Relaxed surfaces of NiO5Ba4 (Immm)

Miller indices refer to the conventional cell with roughly a = 3.9 Å, b = 3.9 Å, c = 24.2 Å. A slab's termination, or an adsorbate's site, needn't be the most stable one. Unless it was free, the lattice is the bulk crystal's, which may come from another functional.

A (001) slab (4 Ba, 1 Ni and 5 O atoms), relaxed in RPBE:
10
Lattice="3.9799 0 0 0 3.9938 0 0 0 25.2914" pbc="T T F"
Ba 1.99 1.997 8.013
O 0 0 8.102
O 1.99 1.997 10.678
Ba 0 0 10.769
O 1.99 0 12.646
Ni 1.99 1.997 12.646
Ba 0 0 14.523
O 1.99 1.997 14.614
O 0 0 17.19
Ba 1.99 1.997 17.278

A (001) slab with H added as an adsorbate (8 Ba, 1 H, 2 Ni and 10 O atoms), relaxed in RPBE with the first 12 atoms held:
21
Lattice="3.9799 3.9938 0 -3.9799 3.9938 0 0 0 25.2914" pbc="T T F"
Ba -1.99 1.997 6.763
Ba 1.99 1.997 6.763
O 0 0 6.852
O 0 3.994 6.852
O -1.99 1.997 9.428
O 1.99 1.997 9.428
Ba 0 0 9.519
Ba 0 3.994 9.519
Ni -1.99 1.997 11.396
Ni 1.99 1.997 11.396
O -1.99 3.994 11.396
O 1.99 3.994 11.396
Ba 0 3.989 13.095
Ba 0 0.004 13.199
O -1.976 5.991 13.526
O 1.976 5.991 13.526
O 0 0.27 15.977
Ba -2.031 5.938 15.989
Ba 2.032 5.938 15.988
O 0.001 4.003 16.48
H 0.002 3.991 17.456

A (001) slab (8 Ba, 2 Ni and 10 O atoms), relaxed in RPBE with the first 12 atoms held:
20
Lattice="3.9799 3.9938 0 -3.9799 3.9938 0 0 0 25.2914" pbc="T T F"
Ba -1.99 1.997 6.763
Ba 1.99 1.997 6.763
O 0 0 6.852
O 0 3.994 6.852
O -1.99 1.997 9.428
O 1.99 1.997 9.428
Ba 0 0 9.519
Ba 0 3.994 9.519
Ni -1.99 1.997 11.396
Ni 1.99 1.997 11.396
O -1.99 3.994 11.396
O 1.99 3.994 11.396
Ba 0 3.99 13.277
Ba 0 7.984 13.275
O -1.988 5.989 13.365
O 1.989 5.989 13.364
O 0 0.175 15.944
O 0.001 4.146 15.947
Ba -1.994 5.935 16.035
Ba 1.995 5.935 16.035
